Relaxed point defects in InMg3Te4 (R-3m)

Each is one defect in a periodic cell, named by the atoms that it adds and removes. Nearby atoms may have rearranged, and its site needn't be the most stable one. Unless it was free, the lattice is the bulk crystal's, which may come from another functional.

One interstitial H atom (HIn3Mg9Te12), relaxed in r2SCAN with the lattice free:
25
Lattice="6.3632 3.7016 -0.0237 -12.7264 0 0 0 -2.5567 14.1858" pbc="T T T"
In 2.122 3.461 0.247
Te 2.122 1.223 2.023
Te -6.374 1.265 1.987
Te -2.108 1.265 1.987
Mg -4.241 2.382 3.694
Mg -0.022 2.492 3.656
Mg 4.267 2.492 3.656
Te -8.494 0.002 5.387
Te -4.241 -0.011 5.402
Te 0.013 0.002 5.387
Mg -10.604 -1.223 7.106
Mg -6.393 -1.227 7.111
Mg -2.089 -1.227 7.111
Te -6.357 1.24 8.799
Te -2.125 1.24 8.799
Te 2.122 1.27 8.769
Mg -10.604 -1.079 10.467
Mg -6.405 -1.26 10.566
Mg -2.076 -1.26 10.566
Te -4.241 0.09 12.076
Te -8.505 -0.017 12.22
Te 0.023 -0.017 12.22
H -4.241 -1.252 13.395
In -8.443 -2.534 14.179
In -0.039 -2.534 14.179
